Relaxed surfaces of InMo3Se3 (P63/m)

Miller indices refer to the conventional cell with roughly a = 9.2 Å, c = 4.5 Å. A slab's termination, or an adsorbate's site, needn't be the most stable one. Unless it was free, the lattice is the bulk crystal's, which may come from another functional.

A (10-10) slab with C added as an adsorbate (CIn8Mo24Se24), relaxed in RPBE with the first 28 atoms held:
57
Lattice="9.0778 0 0 0 9.403 0 0 0 28.4797" pbc="T T F"
Se 3.404 5.779 6.019
Se 7.943 5.779 6.019
Se 1.135 2.762 6.482
Se 5.674 2.762 6.482
In 3.404 0.148 6.649
In 7.943 0.148 6.649
Mo 1.135 5.25 7.409
Mo 5.674 5.25 7.409
Mo 3.404 3.731 7.659
Mo 7.943 3.731 7.659
Se 1.135 7.708 8.364
Se 5.674 7.708 8.364
Mo 3.404 6.207 8.609
Mo 7.943 6.207 8.609
Mo 1.135 3.176 9.089
Mo 5.674 3.176 9.089
Se 3.404 1.667 9.374
Se 7.943 1.667 9.374
Mo 1.135 5.662 10.049
Mo 5.674 5.662 10.049
Mo 3.404 4.149 10.288
Mo 7.943 4.149 10.288
Se 3.404 6.633 11.237
Se 7.943 6.633 11.237
Se 1.135 3.604 11.725
Se 5.674 3.604 11.725
In 1.135 9.322 11.986
In 5.674 9.322 11.986
Se 7.936 0.976 14.233
Se 3.411 1.073 14.314
Se 1.16 7.399 14.678
Se 5.653 7.411 14.674
In 7.938 4.581 14.849
In 3.388 4.742 14.767
Mo 1.148 0.459 15.72
Mo 5.666 0.463 15.744
Mo 7.943 8.326 15.896
Mo 3.404 8.375 15.929
Se 1.137 2.898 16.695
Se 5.698 2.92 16.777
Mo 7.935 1.375 16.895
Mo 3.408 1.4 16.976
Mo 1.148 7.756 17.328
Mo 5.67 7.768 17.327
Se 7.942 6.198 17.49
Se 3.398 6.259 17.53
Mo 1.043 0.844 18.399
Mo 5.786 0.848 18.454
Mo 7.954 8.643 18.537
Mo 3.404 8.695 18.573
C 8.036 1.304 19.04
Se 3.309 1.694 19.588
In 5.109 4.363 19.778
Se 1.146 8.118 19.93
Se 5.69 8.103 19.933
In 0.413 3.523 20.074
Se 6.966 2.165 20.518

A (10-10) slab with O added as an adsorbate (In8Mo24OSe24, net moment 0.1 μB), relaxed in RPBE with the first 28 atoms held:
57
Lattice="9.0778 0 0 0 9.403 0 0 0 28.4797" pbc="T T F"
Se 3.404 5.779 6.019
Se 7.943 5.779 6.019
Se 1.135 2.762 6.482
Se 5.674 2.762 6.482
In 3.404 0.148 6.649
In 7.943 0.148 6.649
Mo 1.135 5.25 7.409
Mo 5.674 5.25 7.409
Mo 3.404 3.731 7.659
Mo 7.943 3.731 7.659
Se 1.135 7.708 8.364
Se 5.674 7.708 8.364
Mo 3.404 6.207 8.609
Mo 7.943 6.207 8.609
Mo 1.135 3.176 9.089
Mo 5.674 3.176 9.089
Se 3.404 1.667 9.374
Se 7.943 1.667 9.374
Mo 1.135 5.662 10.049
Mo 5.674 5.662 10.049
Mo 3.404 4.149 10.288
Mo 7.943 4.149 10.288
Se 3.404 6.633 11.237
Se 7.943 6.633 11.237
Se 1.135 3.604 11.725
Se 5.674 3.604 11.725
In 1.135 9.322 11.986
In 5.674 9.322 11.986
Se 3.406 1.026 14.222
Se 7.945 1.026 14.222
Se 1.137 7.419 14.718
Se 5.676 7.419 14.718
In 3.406 4.761 14.967
In 7.945 4.765 14.965
Mo 1.137 0.504 15.679
Mo 5.676 0.504 15.679
Mo 3.406 8.396 15.928
Mo 7.945 8.396 15.928
Se 1.137 2.963 16.603
Se 5.676 2.963 16.603
Mo 3.407 1.472 16.864
Mo 7.945 1.472 16.864
Mo 1.137 7.85 17.363
Mo 5.676 7.85 17.362
Se 3.406 6.355 17.629
Se 7.946 6.355 17.628
Mo 1.137 0.943 18.311
Mo 5.676 0.943 18.311
Mo 3.407 8.829 18.56
Mo 7.945 8.829 18.56
Se 3.406 1.884 19.444
Se 7.945 1.884 19.444
Se 1.137 8.304 19.939
Se 5.676 8.303 19.938
In 4.935 4.34 23.329
O 3.032 4.997 23.669
In 1.11 5.673 23.788

A (10-10) slab with O added as an adsorbate (In8Mo24OSe24), relaxed in RPBE with the first 28 atoms held:
57
Lattice="9.0778 0 0 0 9.403 0 0 0 28.4797" pbc="T T F"
Se 3.404 5.779 6.019
Se 7.943 5.779 6.019
Se 1.135 2.762 6.482
Se 5.674 2.762 6.482
In 3.404 0.148 6.649
In 7.943 0.148 6.649
Mo 1.135 5.25 7.409
Mo 5.674 5.25 7.409
Mo 3.404 3.731 7.659
Mo 7.943 3.731 7.659
Se 1.135 7.708 8.364
Se 5.674 7.708 8.364
Mo 3.404 6.207 8.609
Mo 7.943 6.207 8.609
Mo 1.135 3.176 9.089
Mo 5.674 3.176 9.089
Se 3.404 1.667 9.374
Se 7.943 1.667 9.374
Mo 1.135 5.662 10.049
Mo 5.674 5.662 10.049
Mo 3.404 4.149 10.288
Mo 7.943 4.149 10.288
Se 3.404 6.633 11.237
Se 7.943 6.633 11.237
Se 1.135 3.604 11.725
Se 5.674 3.604 11.725
In 1.135 9.322 11.986
In 5.674 9.322 11.986
In 8.036 4.532 14.088
In 3.352 4.623 14.094
Se 3.41 1.185 14.275
Se 7.961 1.232 14.272
Se 5.635 7.629 14.824
Se 1.135 7.58 14.949
Mo 1.169 0.715 15.746
Mo 5.712 0.715 15.725
Mo 3.365 8.607 16.05
Mo 7.912 8.606 15.997
Se 1.134 3.221 16.554
Se 5.671 3.219 16.568
Mo 3.384 1.731 16.896
Mo 7.93 1.719 16.898
Se 7.534 6.346 17.184
Mo 5.687 8.093 17.461
Mo 1.183 8.162 17.583
Se 3.4 6.631 17.816
Mo 5.72 1.199 18.345
Mo 1.17 1.282 18.342
O 8.766 6.858 18.566
Mo 3.405 9.149 18.673
Mo 7.949 9.114 18.662
In 5.552 4.68 19.4
Se 7.946 2.199 19.479
Se 3.445 2.26 19.48
Se 5.697 8.585 20.035
In 1.092 5.76 20.163
Se 1.195 8.832 20.194
